Relaxed structures: SbPTe3

In SbPTe3, a fraction x of the Sb atoms was replaced by Bi. Every composition used one cell of 10 atoms with 2 of these sites, and the atoms and the lattice relaxed.

BiSbP2Te6 (Cm), relaxed in rev-vdW-DF2 (VASP):
{"group": "Cm", "cell": {"a": 14.369, "b": 4.146, "c": 10.339, "beta": 98.47}, "sites": [["Bi", "2a", 0.3073, 0.5, 0.8623], ["P", "2a", 0.1189, 0.5, 0.4454], ["P", "2a", 0.3825, 0, 0.549], ["Sb", "2a", 0.1921, 0, 0.1415], ["Te", "2a", 0.0279, 0, 0.3104], ["Te", "2a", 0.1098, 0.5, 0.9449], ["Te", "2a", 0.2237, 0, 0.6376], ["Te", "2a", 0.2773, 0.5, 0.3541], ["Te", "2a", 0.387, 0, 0.0685], ["Te", "2a", 0.4734, 0.5, 0.6863]]}

BiPTe3 (C2/m), relaxed in rev-vdW-DF2 (VASP):
{"group": "C2/m", "cell": {"a": 14.379, "b": 4.17, "c": 10.445, "beta": 98.95}, "sites": [["Bi", "4i", 0.1897, 0, 0.1377], ["P", "4i", 0.1182, 0.5, 0.4504], ["Te", "4i", 0.0268, 0, 0.3158], ["Te", "4i", 0.1101, 0.5, 0.9332], ["Te", "4i", 0.2244, 0, 0.6398]]}
